Relaxed structures from a DFT study of perovskite SrTiO3 with 1 La for Sr and 1 Al for Ti in 4 formula units; lowest arrangement found, (111) film at -2% biaxial strain

They can include metastable forms, forms that only their symmetry keeps from distorting, and reference structures, such as a clean host or a free molecule. Many lattices were held, and may come from another functional. Learned potentials proposed many of the starting structures, and made any amorphous part.

A crystal, started in the perovskite structure (1 Al, 1 La, 12 O, 3 Sr and 3 Ti atoms), relaxed in PBEsol while clamped as a (111) film:
20
Lattice="3.8403 3.8569 0.1261 3.7826 -3.7826 0 -0.0577 -0.0743 -7.6913" pbc="T T T"
Ti 1.86 -1.923 -5.842
Ti 5.672 -1.889 -5.761
O 1.58 -0.018 -5.81
O 3.788 1.577 -5.793
O 5.973 0.008 -5.68
O 3.769 -1.578 -5.605
Sr 3.767 -3.781 -3.83
O 2.024 1.868 -3.834
O 5.579 1.933 -3.762
La 3.815 0.052 -3.743
O 3.771 -1.931 -2.074
Al 1.883 -1.896 -1.97
O 1.999 -0.008 -1.959
Ti 5.699 -1.858 -1.888
O 5.604 0.067 -1.935
O 3.833 2.006 -1.79
O 2.004 -1.893 -0.057
Sr 0.008 -0.008 -0.127
O 5.598 -1.82 0.025
Sr 3.805 0.042 -0.037

A crystal, started in the perovskite structure (1 Al, 1 La, 12 O, 3 Sr and 3 Ti atoms), relaxed in r2SCAN+rVV10 while clamped as a (111) film:
20
Lattice="3.848 3.8563 0.1233 3.7879 -3.7879 0 -0.0601 -0.0685 -7.699" pbc="T T T"
Ti 1.86 -1.926 -5.85
Ti 5.677 -1.895 -5.771
O 1.601 -0.012 -5.822
O 3.793 1.603 -5.773
O 3.774 -1.596 -5.652
O 5.963 0.01 -5.681
Sr 3.772 -3.788 -3.832
O 1.988 1.87 -3.839
O 5.632 1.951 -3.763
La 3.815 0.037 -3.75
Al 1.885 -1.898 -1.97
O 3.773 -1.927 -2.04
O 1.988 -0.01 -1.952
Ti 5.707 -1.863 -1.89
O 5.625 0.067 -1.941
O 3.843 1.993 -1.826
O 1.975 -1.903 -0.06
Sr 0.006 -0.007 -0.128
O 5.642 -1.817 0.022
Sr 3.814 0.043 -0.039

A crystal, started in the perovskite structure (1 Al, 1 La, 12 O, 3 Sr and 3 Ti atoms), relaxed in LDA while clamped as a (111) film:
20
Lattice="3.8059 3.8183 0.1346 3.7489 -3.7489 0 -0.057 -0.0694 -7.6324" pbc="T T T"
Ti 1.845 -1.905 -5.797
O 1.548 -0.014 -5.781
Ti 5.621 -1.874 -5.713
O 3.755 1.548 -5.728
O 3.735 -1.545 -5.579
O 5.936 0.01 -5.611
Sr 3.736 -3.746 -3.797
O 1.986 1.838 -3.8
La 3.779 0.043 -3.71
O 5.553 1.938 -3.722
Al 1.866 -1.88 -1.954
O 3.736 -1.922 -2.037
Ti 5.647 -1.844 -1.867
O 1.985 -0.009 -1.923
O 5.549 0.066 -1.927
O 3.8 1.99 -1.784
O 1.972 -1.892 -0.059
O 5.566 -1.787 0.03
Sr 3.771 0.041 -0.035
Sr 3.812 3.809 0.006
